Relaxed structures from a DFT study of these cases:
- a 2-atom Sb cluster on monolayer h-BN
- a single Sb adatom on monolayer h-BN
- a 3-atom Sb cluster on monolayer h-BN
- a 4-atom Sb cluster on monolayer h-BN
- a 5-atom Sb cluster on monolayer h-BN
- a 6-atom Sb cluster on monolayer h-BN

They can include metastable forms and reference structures, such as a clean host or a free molecule. Learned potentials proposed many of the starting structures, and made any amorphous part.

A slab (B25N25Sb, net moment 3 μB), relaxed in r2SCAN+rVV10:
51
Lattice="12.4975 0 0 6.2488 10.8232 0 0 0 18.5" pbc="T T F"
B 0.001 0 2.001
B 2.499 0 2.006
B 4.999 0 2.007
B 7.498 0 2.004
B 9.998 0 2
N 1.25 0.722 2.002
N 3.749 0.721 2.007
N 6.249 0.722 2.005
N 8.748 0.721 1.999
N 11.248 0.721 1.994
B 1.25 2.165 1.995
B 3.749 2.164 2.006
B 6.249 2.165 2.004
B 8.748 2.164 1.99
B 11.248 2.164 1.982
N 2.5 2.886 2.002
N 4.999 2.886 2.006
N 7.499 2.886 1.997
N 9.998 2.886 1.975
N 12.498 2.886 1.98
B 2.5 4.329 2.002
B 4.999 4.329 2.006
B 7.498 4.329 1.998
B 9.998 4.329 1.98
B 12.498 4.329 1.984
N 3.749 5.051 2.006
N 6.249 5.051 2.005
N 8.748 5.05 1.992
N 11.248 5.051 1.978
N 13.748 5.051 1.995
B 3.749 6.494 2.007
B 6.249 6.494 2.006
B 8.748 6.494 1.999
B 11.247 6.494 1.993
B 13.748 6.494 2.001
N 4.999 7.216 2.008
N 7.498 7.216 2.005
N 9.998 7.215 1.999
N 12.497 7.215 2
N 14.997 7.216 2.006
B 4.999 8.659 2.007
B 7.499 8.659 2.007
B 9.998 8.658 2.005
B 12.497 8.658 2.005
B 14.997 8.659 2.007
N 6.249 9.38 2.007
N 8.749 9.38 2.007
N 11.248 9.38 2.006
N 13.747 9.38 2.007
N 16.247 9.38 2.007
Sb 11.158 3.578 5.5

A slab (B25N25Sb, net moment 3 μB), relaxed in r2SCAN+rVV10:
51
Lattice="12.4975 0 0 6.2488 10.8232 0 0 0 18.5" pbc="T T F"
B 0 0 1.992
B 2.499 0 2.005
B 4.999 0 2.009
B 7.499 0 2
B 9.998 0 1.987
N 1.249 0.722 2.002
N 3.749 0.721 2.01
N 6.249 0.721 2.006
N 8.749 0.721 1.996
N 11.248 0.722 1.993
B 1.25 2.165 2.006
B 3.749 2.164 2.009
B 6.249 2.164 2.006
B 8.748 2.164 2.001
B 11.248 2.165 2.002
N 2.499 2.886 2.009
N 4.999 2.886 2.007
N 7.499 2.886 2.003
N 9.998 2.886 2.003
N 12.498 2.887 2.006
B 2.499 4.329 2.006
B 4.999 4.329 2.002
B 7.499 4.329 2.002
B 9.998 4.329 2.006
B 12.497 4.33 2.008
N 3.749 5.051 2
N 6.249 5.051 1.998
N 8.748 5.051 2.004
N 11.248 5.051 2.009
N 13.747 5.051 2.008
B 3.75 6.493 1.989
B 6.249 6.493 1.989
B 8.748 6.494 2.003
B 11.248 6.494 2.009
B 13.747 6.494 2.004
N 4.999 7.215 1.975
N 7.498 7.216 1.994
N 9.998 7.215 2.007
N 12.497 7.216 2.008
N 14.997 7.215 1.994
B 4.999 8.659 1.974
B 7.499 8.659 1.993
B 9.998 8.658 2.007
B 12.498 8.659 2.006
B 14.997 8.658 1.988
N 6.249 9.38 1.98
N 8.749 9.38 2.003
N 11.248 9.38 2.01
N 13.748 9.38 1.999
N 16.246 9.38 1.973
Sb 17.212 8.514 5.51

A slab (B25N25Sb, net moment 3 μB), relaxed in PBEsol:
51
Lattice="12.5185 0 0 6.2592 10.8413 0 0 0 18.5311" pbc="T T F"
B 0.001 0 2.005
B 2.504 0 2.01
B 5.008 0 2.01
B 7.511 0 2.008
B 10.015 0 2.004
N 1.252 0.724 2.005
N 3.756 0.723 2.01
N 6.259 0.723 2.009
N 8.763 0.722 2.002
N 11.267 0.723 1.998
B 1.252 2.169 1.998
B 3.756 2.168 2.009
B 6.259 2.169 2.007
B 8.762 2.167 1.994
B 11.267 2.168 1.985
N 2.504 2.891 2.005
N 5.007 2.891 2.009
N 7.511 2.891 2
N 10.014 2.89 1.978
N 12.518 2.891 1.983
B 2.504 4.337 2.005
B 5.008 4.337 2.01
B 7.511 4.337 2.002
B 10.014 4.336 1.984
B 12.519 4.337 1.987
N 3.756 5.06 2.01
N 6.259 5.06 2.008
N 8.763 5.059 1.995
N 11.267 5.059 1.981
N 13.771 5.059 1.998
B 3.756 6.505 2.011
B 6.259 6.505 2.01
B 8.762 6.505 2.003
B 11.266 6.505 1.996
B 13.771 6.505 2.004
N 5.008 7.228 2.012
N 7.511 7.228 2.009
N 10.014 7.227 2.003
N 12.518 7.227 2.003
N 15.022 7.228 2.01
B 5.008 8.674 2.011
B 7.512 8.674 2.01
B 10.015 8.673 2.009
B 12.518 8.673 2.009
B 15.022 8.673 2.01
N 6.259 9.396 2.01
N 8.764 9.396 2.011
N 11.266 9.396 2.01
N 13.77 9.395 2.01
N 16.274 9.396 2.01
Sb 11.177 3.584 5.509

A slab (B25N25Sb, net moment 3 μB), relaxed in rev-vdW-DF2:
51
Lattice="12.5465 0 0 6.2732 10.8656 0 0 0 18.5725" pbc="T T F"
B 0 0 2.009
B 2.509 0 2.014
B 5.019 0 2.015
B 7.527 0 2.012
B 10.037 0 2.008
N 1.255 0.725 2.009
N 3.764 0.724 2.015
N 6.273 0.725 2.013
N 8.782 0.724 2.006
N 11.292 0.724 2.002
B 1.255 2.174 2.002
B 3.764 2.173 2.014
B 6.273 2.174 2.011
B 8.782 2.172 1.998
B 11.292 2.172 1.99
N 2.51 2.898 2.01
N 5.019 2.898 2.014
N 7.528 2.897 2.005
N 10.037 2.897 1.983
N 12.546 2.897 1.988
B 2.51 4.346 2.009
B 5.019 4.346 2.014
B 7.527 4.346 2.006
B 10.037 4.346 1.988
B 12.547 4.346 1.991
N 3.764 5.071 2.014
N 6.273 5.071 2.013
N 8.782 5.07 1.999
N 11.292 5.07 1.986
N 13.801 5.07 2.003
B 3.764 6.52 2.015
B 6.273 6.52 2.014
B 8.782 6.519 2.007
B 11.291 6.519 2.001
B 13.802 6.519 2.009
N 5.019 7.244 2.016
N 7.528 7.244 2.013
N 10.037 7.243 2.007
N 12.546 7.243 2.008
N 15.056 7.244 2.014
B 5.019 8.693 2.015
B 7.528 8.693 2.015
B 10.037 8.692 2.013
B 12.546 8.692 2.013
B 15.056 8.693 2.015
N 6.273 9.417 2.014
N 8.783 9.417 2.015
N 11.292 9.416 2.014
N 13.801 9.416 2.015
N 16.31 9.417 2.014
Sb 11.202 3.592 5.521

A slab (B25N25Sb2), relaxed in r2SCAN+rVV10:
52
Lattice="12.4975 0 0 6.2488 10.8232 0 0 0 18.5" pbc="T T F"
N 13.747 5.051 1.945
N 14.997 7.215 1.947
B 0 0 2.018
B 2.499 0.001 2.019
B 4.999 0 2.015
B 7.498 0 2.01
B 9.998 -0.001 2.012
N 1.249 0.722 2.016
N 3.749 0.722 2.017
N 6.249 0.721 2.015
N 8.748 0.721 2.015
N 11.247 0.721 2.018
B 1.25 2.165 2.001
B 3.75 2.165 2.005
B 6.249 2.165 2.013
B 8.748 2.164 2.017
B 11.247 2.164 2.011
N 2.5 2.887 1.991
N 4.999 2.886 2.002
N 7.499 2.886 2.015
N 9.998 2.886 2.014
N 12.497 2.886 1.996
B 2.501 4.33 1.963
B 5 4.329 1.989
B 7.498 4.329 2.013
B 9.998 4.329 2.008
B 12.497 4.329 1.976
N 3.75 5.051 1.959
N 6.249 5.051 2.003
N 8.748 5.05 2.014
N 11.248 5.051 1.992
B 3.75 6.493 1.964
B 6.25 6.494 2.004
B 8.748 6.493 2.015
B 11.248 6.494 1.993
B 13.746 6.495 1.952
N 4.999 7.215 1.99
N 7.499 7.216 2.016
N 9.998 7.215 2.011
N 12.497 7.215 1.975
B 5 8.659 2.002
B 7.499 8.659 2.019
B 9.998 8.658 2.015
B 12.497 8.658 1.995
B 14.997 8.659 1.979
N 6.249 9.38 2.017
N 8.749 9.38 2.022
N 11.247 9.38 2.011
N 13.747 9.38 1.995
N 16.247 9.379 1.999
Sb 13.798 5.009 5.57
Sb 15.226 7.04 5.575

A slab (B25N25Sb2), relaxed in r2SCAN+rVV10:
52
Lattice="12.4975 0 0 6.2488 10.8232 0 0 0 18.5" pbc="T T F"
N 3.749 5.051 1.938
B 3.749 6.494 1.943
N 4.999 7.215 1.94
B 0 0 2.015
B 2.499 0 2.016
B 4.999 0 2.016
B 7.499 0 2.016
B 9.998 0 2.014
N 1.25 0.722 2.02
N 3.749 0.722 2.014
N 6.249 0.722 2.016
N 8.748 0.722 2.021
N 11.248 0.721 2.023
B 1.25 2.165 2.013
B 3.749 2.165 1.998
B 6.249 2.165 2.006
B 8.748 2.165 2.022
B 11.248 2.165 2.026
N 2.5 2.886 1.994
N 4.999 2.887 1.988
N 7.499 2.886 2.01
N 9.998 2.886 2.027
N 12.498 2.886 2.021
B 2.499 4.329 1.972
B 5 4.329 1.961
B 7.499 4.329 1.995
B 9.998 4.329 2.021
B 12.498 4.329 2.012
N 6.249 5.051 1.961
N 8.748 5.051 2.01
N 11.248 5.051 2.021
N 13.748 5.051 1.989
B 6.249 6.493 1.962
B 8.748 6.494 2.007
B 11.248 6.494 2.016
B 13.748 6.494 1.986
N 7.498 7.215 1.99
N 9.998 7.215 2.017
N 12.498 7.215 2.006
N 14.997 7.215 1.961
B 4.999 8.659 1.975
B 7.498 8.659 2.001
B 9.998 8.659 2.017
B 12.498 8.659 2.01
B 14.997 8.658 1.987
N 6.249 9.38 1.997
N 8.748 9.38 2.015
N 11.248 9.38 2.018
N 13.747 9.38 2.007
N 16.247 9.38 1.992
Sb 3.767 5.036 5.546
Sb 4.988 7.193 5.569

A slab (B25N25Sb2), relaxed in r2SCAN+rVV10:
52
Lattice="12.4975 0 0 6.2488 10.8232 0 0 0 18.5" pbc="T T F"
N 3.749 0.722 1.948
N 4.998 2.886 1.943
B 0 0 2.012
B 2.498 0 1.981
B 5 0 1.964
B 7.499 0 1.99
B 9.999 0 2.015
N 1.25 0.722 1.997
N 6.249 0.721 1.959
N 8.749 0.721 2.004
N 11.248 0.722 2.017
B 1.25 2.165 1.996
B 3.748 2.165 1.953
B 6.249 2.163 1.962
B 8.748 2.164 2.005
B 11.248 2.165 2.016
N 2.5 2.887 1.976
N 7.498 2.885 1.989
N 9.998 2.886 2.017
N 12.498 2.887 2.012
B 2.499 4.33 1.992
B 4.999 4.33 1.974
B 7.498 4.329 2
B 9.998 4.329 2.018
B 12.497 4.329 2.015
N 8.748 5.05 2.015
N 3.749 5.051 1.991
N 6.248 5.051 1.994
N 11.247 5.051 2.021
N 13.747 5.051 2.01
B 3.75 6.494 2.008
B 6.249 6.494 2.01
B 8.748 6.493 2.016
B 11.248 6.494 2.017
B 13.748 6.494 2.014
N 5 7.216 2.013
N 7.499 7.216 2.016
N 9.998 7.215 2.015
N 12.498 7.215 2.015
N 14.997 7.215 2.014
B 4.999 8.659 2.018
B 7.498 8.659 2.013
B 9.998 8.658 2.001
B 12.498 8.658 2.003
B 14.997 8.658 2.014
N 6.249 9.38 2.016
N 8.749 9.381 2
N 11.248 9.38 1.989
N 13.748 9.38 2.004
N 16.247 9.38 2.017
Sb 4.326 0.562 5.586
Sb 4.898 2.978 5.566

A slab (B25N25Sb2), relaxed in PBEsol:
52
Lattice="12.5185 0 0 6.2592 10.8413 0 0 0 18.5311" pbc="T T F"
N 13.771 5.06 1.948
B 0 0 2.021
B 2.503 0.001 2.023
B 5.007 0 2.019
B 7.511 0 2.014
B 10.014 -0.001 2.016
N 1.252 0.724 2.02
N 3.755 0.723 2.02
N 6.259 0.723 2.018
N 8.763 0.722 2.018
N 11.266 0.723 2.021
B 1.252 2.169 2.005
B 3.756 2.168 2.008
B 6.26 2.168 2.016
B 8.763 2.168 2.02
B 11.266 2.168 2.014
N 2.504 2.892 1.994
N 5.008 2.891 2.006
N 7.512 2.891 2.019
N 10.015 2.891 2.017
N 12.518 2.891 1.999
B 2.505 4.337 1.967
B 5.008 4.336 1.993
B 7.511 4.337 2.016
B 10.015 4.336 2.012
B 12.518 4.336 1.98
N 3.757 5.059 1.962
N 6.259 5.06 2.006
N 8.763 5.059 2.018
N 11.267 5.059 1.996
B 3.756 6.504 1.967
B 6.26 6.505 2.007
B 8.763 6.504 2.018
B 11.267 6.505 1.996
B 13.769 6.505 1.956
N 5.007 7.228 1.994
N 7.512 7.228 2.019
N 10.015 7.227 2.014
N 12.518 7.228 1.978
N 15.022 7.227 1.95
B 5.008 8.673 2.006
B 7.512 8.673 2.022
B 10.015 8.673 2.019
B 12.518 8.673 1.998
B 15.022 8.674 1.983
N 6.259 9.396 2.02
N 8.763 9.396 2.025
N 11.266 9.396 2.014
N 13.77 9.395 1.999
N 16.274 9.395 2.002
Sb 13.821 5.018 5.58
Sb 15.251 7.052 5.585

A slab (B25N25Sb2), relaxed in rev-vdW-DF2:
52
Lattice="12.5465 0 0 6.2732 10.8656 0 0 0 18.5725" pbc="T T F"
B 0 0 2.026
B 2.51 -0.001 2.027
B 5.019 -0.001 2.024
B 7.528 0 2.018
B 10.037 0.001 2.02
N 1.255 0.724 2.024
N 3.764 0.725 2.025
N 6.273 0.724 2.024
N 8.783 0.725 2.023
N 11.293 0.725 2.025
B 1.255 2.172 2.008
B 3.764 2.173 2.013
B 6.273 2.173 2.022
B 8.782 2.174 2.025
B 11.292 2.174 2.019
N 2.509 2.898 1.998
N 5.018 2.897 2.012
N 7.527 2.897 2.025
N 10.038 2.898 2.022
N 12.547 2.898 2.003
B 2.51 4.346 1.97
B 5.018 4.346 1.998
B 7.528 4.346 2.022
B 10.037 4.347 2.017
B 12.545 4.346 1.983
N 3.764 5.07 1.966
N 6.273 5.07 2.011
N 8.783 5.071 2.023
N 11.292 5.071 1.999
N 13.801 5.071 1.952
B 3.764 6.518 1.97
B 6.273 6.518 2.012
B 8.783 6.52 2.023
B 11.292 6.52 2
B 13.801 6.519 1.958
N 5.018 7.243 1.997
N 7.527 7.243 2.024
N 10.037 7.244 2.018
N 12.547 7.243 1.981
N 15.055 7.244 1.954
B 5.018 8.692 2.009
B 7.528 8.692 2.027
B 10.037 8.693 2.023
B 12.547 8.692 2.001
B 15.056 8.694 1.986
N 6.273 9.416 2.024
N 8.782 9.416 2.03
N 11.293 9.416 2.019
N 13.802 9.417 2.002
N 16.31 9.418 2.006
Sb 13.855 5.025 5.637
Sb 15.291 7.072 5.641

A slab (B25N25Sb3, net moment 1 μB), relaxed in r2SCAN+rVV10:
53
Lattice="12.4975 0 0 6.2488 10.8232 0 0 0 18.5" pbc="T T F"
B 5 4.329 1.945
N 3.749 5.051 1.931
N 6.25 5.051 1.931
B 0 0.001 2.022
B 2.499 0 2.022
B 4.999 0 2.02
B 7.498 0 2.019
B 9.998 0.001 2.02
N 1.25 0.722 2.022
N 3.749 0.722 2.016
N 6.249 0.722 2.015
N 8.749 0.721 2.021
N 11.248 0.722 2.025
B 1.25 2.165 2.011
B 3.75 2.165 1.994
B 6.249 2.165 1.994
B 8.749 2.165 2.012
B 11.248 2.165 2.022
N 2.5 2.886 1.989
N 4.999 2.886 1.973
N 7.499 2.886 1.991
N 9.998 2.886 2.017
N 12.498 2.886 2.015
B 2.499 4.329 1.969
B 7.499 4.329 1.973
B 9.998 4.329 2.011
B 12.498 4.329 2.006
N 8.748 5.051 1.996
N 11.248 5.051 2.014
N 13.747 5.051 1.982
B 6.252 6.492 1.961
B 8.749 6.493 2.002
B 11.248 6.494 2.015
B 13.747 6.494 1.989
B 16.244 6.492 1.955
N 4.999 7.215 1.972
N 7.499 7.216 1.991
N 9.998 7.215 2.018
N 12.497 7.215 2.011
N 14.997 7.215 1.974
B 7.499 8.659 2.01
B 9.998 8.658 2.024
B 12.497 8.658 2.019
B 14.996 8.658 2.001
B 17.496 8.661 1.995
N 6.248 9.38 2.012
N 8.748 9.38 2.024
N 11.248 9.38 2.026
N 13.747 9.38 2.017
N 16.247 9.38 2.007
Sb 4.958 7.257 5.454
Sb 6.101 4.812 5.619
Sb 3.256 5.166 5.609

A slab (B25N25Sb3, net moment 1 μB), relaxed in r2SCAN+rVV10:
53
Lattice="12.4975 0 0 6.2488 10.8232 0 0 0 18.5" pbc="T T F"
N 6.249 0.721 1.937
B 6.25 2.165 1.943
N 4.999 2.886 1.928
B -0.001 0 2.019
B 7.499 -0.001 1.979
B 9.997 0 2.013
N 1.25 0.721 2.005
N 3.75 0.722 1.972
N 8.748 0.721 1.992
N 11.248 0.721 2.018
B 1.25 2.165 1.996
B 3.75 2.168 1.951
B 8.748 2.165 1.992
B 11.248 2.164 2.016
N 2.5 2.886 1.968
N 7.498 2.886 1.968
N 9.998 2.886 2.012
N 12.498 2.885 2.012
B 2.5 4.33 1.983
B 4.999 4.331 1.962
B 7.498 4.329 1.989
B 9.998 4.329 2.018
B 12.498 4.329 2.016
N 3.749 5.051 1.973
N 6.249 5.051 1.982
N 8.748 5.051 2.014
N 11.248 5.05 2.025
N 13.747 5.051 2.008
B 3.749 6.494 2.002
B 6.249 6.494 2.007
B 8.748 6.493 2.023
B 11.248 6.494 2.028
B 13.748 6.494 2.017
N 4.999 7.216 2.012
N 7.498 7.215 2.022
N 9.998 7.215 2.029
N 12.498 7.215 2.024
N 14.997 7.216 2.015
B 4.999 8.658 2.021
B 7.498 8.658 2.024
B 9.998 8.658 2.018
B 12.498 8.658 2.013
B 14.997 8.659 2.016
N 6.249 9.38 2.025
N 8.748 9.38 2.017
N 11.247 9.38 2.003
N 13.747 9.38 2.006
N 16.247 9.38 2.019
B 8.746 10.822 1.997
B 11.25 10.821 1.968
Sb 3.662 0.823 5.487
Sb 6.355 0.983 5.648
Sb 4.702 3.318 5.615

A slab (B25N25Sb3, net moment 1 μB), relaxed in r2SCAN+rVV10:
53
Lattice="12.4975 0 0 6.2488 10.8232 0 0 0 18.5" pbc="T T F"
N 11.248 5.05 1.943
N 12.497 7.215 1.947
B 0 0 2.022
B 2.5 0.001 2.012
B 4.999 0.001 1.989
B 7.499 0 1.998
B 9.998 0 2.015
N 1.25 0.721 2.02
N 3.75 0.721 2.008
N 6.249 0.722 2.003
N 8.748 0.722 2.011
N 11.248 0.722 2.018
B 1.25 2.165 2.01
B 3.75 2.165 2.016
B 6.249 2.165 2.016
B 8.748 2.165 2.011
B 11.248 2.165 2.004
N 2.5 2.886 2.012
N 4.999 2.886 2.021
N 7.499 2.886 2.016
N 9.998 2.886 2
N 12.498 2.886 1.995
B 2.499 4.329 2.001
B 4.998 4.329 2.023
B 7.498 4.329 2.015
B 9.999 4.329 1.98
B 12.498 4.329 1.969
N 3.749 5.051 2.016
N 6.249 5.051 2.024
N 8.749 5.051 1.996
N 13.748 5.05 1.972
B 3.749 6.494 2.014
B 6.248 6.493 2.023
B 8.746 6.492 1.993
B 11.25 6.492 1.951
B 13.748 6.493 1.972
N 4.999 7.215 2.024
N 7.498 7.215 2.013
N 9.999 7.215 1.974
N 14.997 7.215 1.996
B 4.999 8.658 2.023
B 7.498 8.659 2.016
B 9.999 8.662 1.976
B 12.497 8.659 1.965
B 14.997 8.658 1.997
N 6.249 9.38 2.026
N 8.748 9.38 2.005
N 11.247 9.381 1.956
N 13.748 9.38 1.978
N 16.247 9.38 2.015
Sb 9.908 7.229 5.461
Sb 12.2 5.798 5.626
Sb 12.189 8.662 5.62

A slab (B25N25Sb3, net moment 1 μB), relaxed in r2SCAN+rVV10:
53
Lattice="12.4975 0 0 6.2488 10.8232 0 0 0 18.5" pbc="T T F"
B 6.249 6.495 1.944
N 4.999 7.216 1.933
B 0 0.001 2.007
B 2.5 0 2.015
B 4.999 0 2.021
B 7.498 0 2.018
B 9.998 -0.001 2.01
N 1.25 0.722 2.017
N 3.749 0.722 2.02
N 6.249 0.721 2.02
N 8.748 0.721 2.017
N 11.247 0.721 2.014
B 1.25 2.165 2.02
B 3.749 2.165 2.014
B 6.249 2.164 2.008
B 8.748 2.164 2.012
B 11.248 2.164 2.018
N 2.499 2.887 2.016
N 4.999 2.886 2.003
N 7.498 2.886 2
N 9.998 2.885 2.013
N 12.497 2.886 2.021
B 2.5 4.33 2.005
B 5 4.329 1.979
B 7.499 4.329 1.977
B 9.998 4.328 2.004
B 12.497 4.329 2.018
N 3.75 5.051 1.981
N 6.249 5.051 1.952
N 8.748 5.051 1.98
N 11.247 5.051 2.013
N 13.747 5.051 2.012
B 3.749 6.494 1.966
B 8.748 6.494 1.977
B 11.248 6.494 2.011
B 13.748 6.494 2.008
N 7.499 7.216 1.955
N 9.998 7.215 2.001
N 12.498 7.214 2.016
N 14.998 7.215 1.991
B 5 8.659 1.969
B 7.499 8.659 1.981
B 9.998 8.658 2.009
B 12.497 8.658 2.018
B 14.997 8.659 2
N 6.249 9.381 1.985
N 8.749 9.38 2.004
N 11.248 9.38 2.019
N 13.747 9.38 2.016
N 16.247 9.379 1.994
Sb 7.229 5.75 5.536
Sb 4.733 7.152 5.585
Sb 5.662 5.809 7.74

A slab (B25N25Sb3, net moment 1 μB), relaxed in r2SCAN+rVV10:
53
Lattice="12.4975 0 0 6.2488 10.8232 0 0 0 18.5" pbc="T T F"
N 1.25 0.722 1.945
N 12.498 2.886 1.942
B 0 0 1.959
B 2.5 0 1.98
B 4.999 0 2.012
B 7.498 0 2.015
B 9.998 0 1.989
N 3.749 0.722 1.998
N 6.249 0.722 2.017
N 8.749 0.722 2.003
N 11.248 0.722 1.959
B 1.25 2.165 1.956
B 3.749 2.165 1.999
B 6.249 2.165 2.016
B 8.748 2.164 2.001
B 11.248 2.164 1.959
N 2.499 2.886 1.984
N 4.999 2.886 2.014
N 7.499 2.886 2.015
N 9.998 2.886 1.982
B 2.5 4.329 1.998
B 4.999 4.329 2.017
B 7.499 4.329 2.017
B 9.998 4.329 1.998
B 12.498 4.329 1.977
N 3.749 5.051 2.013
N 6.249 5.051 2.021
N 8.748 5.051 2.014
N 11.248 5.051 1.997
N 13.747 5.051 1.995
B 3.749 6.494 2.016
B 6.249 6.494 2.017
B 8.748 6.494 2.016
B 11.248 6.494 2.012
B 13.747 6.494 2.011
N 4.999 7.215 2.014
N 7.498 7.216 2.014
N 9.998 7.215 2.017
N 12.498 7.215 2.016
N 14.997 7.215 2.016
B 4.999 8.658 2
B 7.498 8.658 1.998
B 9.998 8.659 2.013
B 12.498 8.659 2.018
B 14.997 8.659 2.014
N 6.249 9.38 1.981
N 8.748 9.38 1.999
N 11.248 9.38 2.016
N 13.747 9.38 2.018
N 16.247 9.38 2.003
Sb 0.559 0.18 5.565
Sb 11.788 2.744 5.566
Sb 11.997 1.251 7.813

A slab (B25N25Sb3, net moment 1 μB), relaxed in PBEsol:
53
Lattice="12.5185 0 0 6.2592 10.8413 0 0 0 18.5311" pbc="T T F"
B 0 0 2.019
B 2.503 0.001 2.011
B 5.007 0.001 1.993
B 7.511 0 2.001
B 10.015 -0.001 2.014
N 1.252 0.723 2.017
N 3.755 0.724 2.007
N 6.259 0.723 2.003
N 8.763 0.723 2.01
N 11.267 0.723 2.016
B 1.252 2.169 2.009
B 3.755 2.169 2.013
B 6.259 2.168 2.014
B 8.763 2.168 2.01
B 11.267 2.168 2.004
N 2.503 2.891 2.01
N 5.007 2.891 2.017
N 7.511 2.891 2.014
N 10.015 2.891 2.001
N 12.518 2.891 1.998
B 2.504 4.337 2.002
B 5.007 4.336 2.02
B 7.51 4.335 2.015
B 10.014 4.336 1.987
B 12.519 4.336 1.979
N 3.756 5.059 2.014
N 6.259 5.059 2.022
N 8.762 5.059 2.002
N 11.266 5.058 1.958
N 13.771 5.059 1.98
B 3.755 6.505 2.013
B 6.259 6.504 2.021
B 8.761 6.503 2.003
B 11.269 6.502 1.974
B 13.771 6.504 1.984
N 5.008 7.227 2.022
N 7.511 7.228 2.016
N 10.016 7.228 1.992
N 12.518 7.227 1.967
N 15.022 7.227 2
B 5.007 8.673 2.021
B 7.511 8.674 2.017
B 10.016 8.677 1.99
B 12.518 8.673 1.984
B 15.022 8.673 2.001
N 6.26 9.396 2.024
N 8.764 9.396 2.009
N 11.266 9.398 1.969
N 13.771 9.396 1.988
N 16.274 9.395 2.015
Sb 9.941 7.256 5.463
Sb 12.226 5.831 5.678
Sb 12.217 8.683 5.658

A slab (B25N25Sb3, net moment 1 μB), relaxed in rev-vdW-DF2:
53
Lattice="12.5465 0 0 6.2732 10.8656 0 0 0 18.5725" pbc="T T F"
B 0 0 2.029
B 2.509 0.001 2.018
B 5.018 0.001 1.996
B 7.528 0 2.006
B 10.037 0 2.024
N 1.255 0.725 2.027
N 3.764 0.725 2.015
N 6.273 0.724 2.01
N 8.783 0.724 2.02
N 11.292 0.724 2.026
B 1.254 2.174 2.018
B 3.763 2.174 2.024
B 6.273 2.173 2.024
B 8.783 2.173 2.02
B 11.292 2.173 2.013
N 2.509 2.898 2.02
N 5.019 2.897 2.029
N 7.528 2.897 2.024
N 10.037 2.898 2.008
N 12.546 2.898 2.004
B 2.509 4.347 2.009
B 5.019 4.346 2.031
B 7.527 4.345 2.023
B 10.037 4.346 1.988
B 12.547 4.346 1.978
N 3.764 5.071 2.024
N 6.273 5.071 2.032
N 8.782 5.071 2.004
N 11.291 5.07 1.953
N 13.801 5.07 1.981
B 3.764 6.519 2.022
B 6.273 6.519 2.03
B 8.781 6.518 1.999
B 11.294 6.517 1.96
B 13.802 6.519 1.981
N 5.019 7.243 2.032
N 7.529 7.244 2.019
N 10.038 7.244 1.982
N 12.546 7.243 1.957
N 15.056 7.243 2.004
B 5.018 8.692 2.031
B 7.528 8.693 2.021
B 10.039 8.696 1.982
B 12.547 8.693 1.974
B 15.055 8.692 2.006
N 6.274 9.417 2.032
N 8.783 9.417 2.01
N 11.292 9.418 1.963
N 13.801 9.417 1.988
N 16.31 9.416 2.024
Sb 9.955 7.273 5.472
Sb 12.249 8.715 5.646
Sb 12.258 5.834 5.662

A slab (B25N25Sb3, net moment 1 μB), relaxed in PBEsol:
53
Lattice="12.5185 0 0 6.2592 10.8413 0 0 0 18.5311" pbc="T T F"
N 5.007 7.228 1.949
B 0 -0.001 2.008
B 2.504 0 2.014
B 5.008 0 2.02
B 7.511 0 2.018
B 10.015 0.001 2.011
N 1.251 0.722 2.016
N 3.756 0.722 2.019
N 6.26 0.723 2.019
N 8.763 0.723 2.017
N 11.268 0.723 2.014
B 1.252 2.167 2.019
B 3.756 2.168 2.014
B 6.26 2.169 2.01
B 8.764 2.169 2.013
B 11.267 2.169 2.018
N 2.504 2.889 2.015
N 5.008 2.891 2.005
N 7.512 2.891 2.004
N 10.015 2.893 2.014
N 12.519 2.891 2.02
B 2.503 4.335 2.007
B 5.006 4.337 1.986
B 7.511 4.336 1.988
B 10.016 4.338 2.007
B 12.52 4.336 2.017
N 3.754 5.06 1.987
N 6.258 5.058 1.967
N 8.763 5.059 1.99
N 11.268 5.059 2.014
N 13.771 5.06 2.013
B 3.755 6.505 1.978
B 6.259 6.505 1.963
B 8.764 6.505 1.987
B 11.267 6.505 2.012
B 13.769 6.505 2.01
N 7.511 7.226 1.967
N 10.015 7.228 2.004
N 12.518 7.229 2.016
N 15.021 7.227 1.996
B 5.007 8.673 1.978
B 7.511 8.672 1.986
B 10.014 8.673 2.009
B 12.519 8.674 2.017
B 15.023 8.673 2.003
N 6.259 9.395 1.989
N 8.762 9.396 2.005
N 11.266 9.396 2.019
N 13.771 9.396 2.016
N 16.274 9.397 1.998
Sb 7.235 5.759 5.618
Sb 4.743 7.158 5.666
Sb 5.666 5.804 7.811

A slab (B25N25Sb3, net moment 1 μB), relaxed in rev-vdW-DF2:
53
Lattice="12.5465 0 0 6.2732 10.8656 0 0 0 18.5725" pbc="T T F"
N 5.018 7.244 1.941
B 2.509 0 2.023
B 5.019 0 2.029
B 7.528 0 2.027
B 10.038 0.001 2.018
N 1.254 0.723 2.025
N 3.764 0.724 2.029
N 6.274 0.725 2.028
N 8.783 0.725 2.026
N 11.293 0.725 2.022
B 1.255 2.172 2.029
B 3.765 2.173 2.023
B 6.274 2.174 2.016
B 8.783 2.174 2.02
B 11.292 2.174 2.027
N 2.51 2.896 2.025
N 5.019 2.898 2.01
N 7.529 2.898 2.007
N 10.037 2.899 2.022
N 12.547 2.897 2.03
B 2.509 4.345 2.013
B 5.017 4.346 1.985
B 7.528 4.346 1.984
B 10.038 4.348 2.012
B 12.548 4.346 2.027
N 3.763 5.071 1.988
N 6.272 5.07 1.96
N 8.782 5.071 1.988
N 11.293 5.071 2.022
N 13.802 5.071 2.021
B 3.763 6.519 1.973
B 6.273 6.519 1.95
B 8.783 6.52 1.984
B 11.292 6.519 2.02
B 13.8 6.519 2.016
N 7.528 7.242 1.961
N 10.037 7.244 2.008
N 12.546 7.245 2.024
N 15.055 7.243 1.998
B 5.018 8.693 1.975
B 7.527 8.691 1.987
B 10.037 8.693 2.016
B 12.547 8.694 2.026
B 15.056 8.692 2.007
N 6.273 9.415 1.991
N 8.781 9.416 2.011
N 11.291 9.417 2.027
N 13.802 9.417 2.024
N 16.31 9.418 2.001
B 6.273 10.864 2.015
Sb 7.26 5.777 5.574
Sb 4.743 7.188 5.617
Sb 5.666 5.814 7.773
